Relaxed structures: Fm-3m BaTe(100) on Fm-3m PbTe(110)

6 cells of BaTe(100) on 5 of PbTe(110), with [01-3] along [1-11]; the film is strained by +3.6% and −2.3% in the plane and +0.1% along its normal. The learned potential PET-MAD placed the film on the substrate, for up to three pairs of terminations. DFT then relaxed up to 6 Å on each side of the interface, with the rest of the substrate held and the rest of the film rigid, and the same atoms of each slab alone.

The interface (36 Ba, 50 Pb and 86 Te atoms), relaxed in r2SCAN+rVV10:
172
Lattice="-9.2034 6.5078 0 -4.6017 -13.0155 0 0 0 56" pbc="T T F"
Te -11.507 -6.577 7.283
Te -6.905 -6.577 7.283
Te -11.507 -0.069 7.283
Te -6.905 -0.069 7.283
Te -2.303 -0.069 7.283
Pb -6.904 -9.599 7.46
Pb -11.506 -3.092 7.46
Pb -6.904 -3.092 7.46
Pb -2.302 -3.092 7.46
Pb -6.904 3.416 7.46
Pb -9.204 -6.509 9.39
Pb -4.602 -6.509 9.39
Pb -9.204 -0.001 9.39
Pb -4.602 -0.002 9.39
Pb 0 -0.002 9.39
Te -4.604 -9.787 9.513
Te -9.206 -3.279 9.513
Te -4.604 -3.279 9.513
Te -9.206 3.228 9.513
Te -4.604 3.228 9.513
Pb -6.903 -9.762 11.924
Te -11.504 -6.508 11.924
Te -6.902 -6.508 11.924
Te -2.301 -6.508 11.924
Pb -11.504 -3.254 11.924
Pb -6.902 -3.254 11.924
Pb -2.301 -3.254 11.924
Te -6.902 0 11.924
Te -2.301 0 11.924
Pb -6.902 3.254 11.924
Te -4.602 -9.762 14.225
Pb -9.203 -6.508 14.225
Pb -4.602 -6.508 14.225
Te -9.203 -3.254 14.225
Te -4.602 -3.254 14.225
Pb -9.203 0 14.225
Pb -4.602 0 14.225
Pb 0 0 14.225
Te -9.203 3.254 14.225
Te -4.602 3.254 14.225
Pb -6.903 -9.762 16.526
Te -11.504 -6.508 16.526
Te -6.902 -6.508 16.526
Te -2.301 -6.508 16.526
Pb -11.504 -3.254 16.526
Pb -6.902 -3.254 16.526
Pb -2.301 -3.254 16.526
Te -6.902 0 16.526
Te -2.301 0 16.526
Pb -6.902 3.254 16.526
Te -4.602 -9.762 18.826
Pb -9.203 -6.508 18.826
Pb -4.602 -6.508 18.826
Te -9.203 -3.254 18.826
Te -4.602 -3.254 18.826
Pb -9.203 0 18.826
Pb -4.602 0 18.826
Pb 0 0 18.826
Te -9.203 3.254 18.826
Te -4.602 3.254 18.826
Pb -6.903 -9.762 21.127
Te -11.504 -6.508 21.127
Te -6.902 -6.508 21.127
Te -2.301 -6.508 21.127
Pb -11.504 -3.254 21.127
Pb -6.902 -3.254 21.127
Pb -2.301 -3.254 21.127
Te -6.902 0 21.127
Te -2.301 0 21.127
Pb -6.902 3.254 21.127
Te -4.602 -9.762 23.428
Pb -9.203 -6.508 23.428
Pb -4.602 -6.508 23.428
Te -9.203 -3.254 23.428
Te -4.602 -3.254 23.428
Pb -9.203 0 23.428
Pb -4.602 0 23.428
Pb 0 0 23.428
Te -9.203 3.254 23.428
Te -4.602 3.254 23.428
Pb -6.913 -9.76 25.743
Pb -2.198 -3.261 25.844
Te -11.426 0.008 25.844
Te -6.967 -0.018 25.841
Pb -6.915 3.202 25.815
Te -11.522 -6.517 25.862
Te -7.05 -6.52 25.882
Pb -11.426 -3.23 25.879
Te -2.193 -0.004 25.876
Pb -7.122 -3.232 25.986
Te -4.685 -9.609 27.927
Te -4.602 -3.28 27.883
Te -4.517 3.056 27.935
Pb -4.525 -12.613 27.992
Pb -9.337 -6.918 27.962
Pb -4.738 -6.393 27.964
Pb -4.423 -0.163 27.987
Pb -9.208 0.217 27.99
Te -9.065 3.34 27.989
Te -9.379 -3.3 28.133
Ba -6.702 -9.812 30.956
Te -3.128 -0.089 30.976
Te -5.545 -6.564 31.067
Ba -11.18 -1.446 31.122
Ba -6.649 1.219 31.21
Te -10.095 -8.508 31.333
Ba -8.949 -5.257 31.267
Te -12.462 -4.67 31.252
Ba -4.317 -3.337 31.294
Te -7.612 -2.03 31.335
Te -10.207 1.809 31.324
Ba -8.947 5.091 31.254
Te -6.649 -9.847 34.602
Ba -10.061 -8.702 34.725
Ba -5.484 -6.61 34.671
Te -8.901 -5.448 34.719
Ba -12.439 -4.486 34.685
Te -4.327 -3.342 34.744
Ba -7.769 -2.196 34.726
Te -11.28 -1.25 34.652
Ba -3.187 -0.072 34.662
Te -6.595 1.062 34.679
Ba -10.112 2.003 34.729
Te -8.999 5.269 34.713
Ba -6.642 -9.851 38.197
Te -10.094 -8.767 38.197
Te -5.492 -6.597 38.197
Ba -8.943 -5.513 38.197
Te -12.394 -4.428 38.197
Ba -4.341 -3.343 38.197
Te -7.793 -2.259 38.197
Ba -11.244 -1.174 38.197
Te -3.191 -0.089 38.197
Ba -6.642 0.995 38.197
Te -10.094 2.08 38.197
Ba -8.943 5.334 38.197
Te -6.642 -9.851 41.711
Ba -10.094 -8.767 41.711
Ba -5.492 -6.597 41.711
Te -8.943 -5.513 41.711
Ba -12.394 -4.428 41.711
Te -4.341 -3.343 41.711
Ba -7.793 -2.259 41.711
Te -11.244 -1.174 41.711
Ba -3.191 -0.089 41.711
Te -6.642 0.995 41.711
Ba -10.094 2.08 41.711
Te -8.943 5.334 41.711
Ba -6.636 -9.852 45.229
Te -10.092 -8.765 45.204
Te -5.49 -6.595 45.204
Ba -8.936 -5.514 45.229
Te -12.393 -4.426 45.204
Ba -4.335 -3.344 45.229
Te -7.791 -2.257 45.204
Ba -11.237 -1.175 45.229
Te -3.189 -0.088 45.204
Ba -6.636 0.994 45.229
Te -10.092 2.082 45.204
Ba -8.936 5.333 45.229
Ba -10.085 -8.771 48.62
Ba -5.484 -6.602 48.62
Ba -12.386 -4.433 48.62
Ba -7.784 -2.263 48.62
Ba -3.183 -0.094 48.62
Ba -10.085 2.075 48.62
Te -6.632 -9.854 48.707
Te -8.933 -5.516 48.707
Te -4.331 -3.347 48.707
Te -11.234 -1.177 48.707
Te -6.632 0.992 48.707
Te -8.933 5.33 48.707

The strained slab of Fm-3m BaTe(100) alone (36 Ba and 36 Te atoms), relaxed in r2SCAN+rVV10:
72
Lattice="-9.2034 6.5078 0 -4.6017 -13.0155 0 0 0 30.72" pbc="T T F"
Te -10.088 -8.766 6.608
Te -5.487 -6.597 6.608
Te -12.389 -4.428 6.608
Te -7.787 -2.259 6.608
Te -3.186 -0.089 6.608
Te -10.088 2.08 6.608
Ba -6.638 -9.853 6.695
Ba -8.939 -5.514 6.695
Ba -4.337 -3.345 6.695
Ba -11.24 -1.176 6.695
Ba -6.638 0.994 6.695
Ba -8.939 5.332 6.695
Te -6.641 -9.85 10.11
Ba -10.093 -8.766 10.085
Ba -5.491 -6.597 10.085
Te -8.942 -5.511 10.11
Ba -12.394 -4.427 10.085
Te -4.341 -3.342 10.11
Ba -7.792 -2.258 10.085
Te -11.243 -1.173 10.11
Ba -3.19 -0.089 10.085
Te -6.641 0.997 10.11
Ba -10.093 2.08 10.085
Te -8.942 5.335 10.11
Ba -6.644 -9.848 13.602
Te -10.095 -8.764 13.602
Te -5.493 -6.594 13.602
Ba -8.944 -5.51 13.602
Te -12.396 -4.425 13.602
Ba -4.343 -3.341 13.602
Te -7.794 -2.256 13.602
Ba -11.245 -1.171 13.602
Te -3.192 -0.087 13.602
Ba -6.644 0.998 13.602
Te -10.095 2.083 13.602
Ba -8.944 5.336 13.602
Te -6.644 -9.848 17.116
Ba -10.095 -8.764 17.116
Ba -5.493 -6.594 17.116
Te -8.944 -5.51 17.116
Ba -12.396 -4.425 17.116
Te -4.343 -3.341 17.116
Ba -7.794 -2.256 17.116
Te -11.245 -1.171 17.116
Ba -3.192 -0.087 17.116
Te -6.644 0.998 17.116
Ba -10.095 2.083 17.116
Te -8.944 5.336 17.116
Ba -6.637 -9.849 20.634
Te -10.093 -8.762 20.609
Te -5.491 -6.593 20.609
Ba -8.938 -5.511 20.634
Te -12.394 -4.423 20.609
Ba -4.336 -3.341 20.634
Te -7.792 -2.254 20.609
Ba -11.238 -1.172 20.634
Te -3.191 -0.085 20.609
Ba -6.637 0.997 20.634
Te -10.093 2.084 20.609
Ba -8.938 5.336 20.634
Ba -10.087 -8.768 24.025
Ba -5.485 -6.599 24.025
Ba -12.387 -4.43 24.025
Ba -7.786 -2.261 24.025
Ba -3.184 -0.091 24.025
Ba -10.087 2.078 24.025
Te -6.634 -9.852 24.112
Te -8.934 -5.513 24.112
Te -4.333 -3.344 24.112
Te -11.235 -1.175 24.112
Te -6.634 0.995 24.112
Te -8.934 5.333 24.112
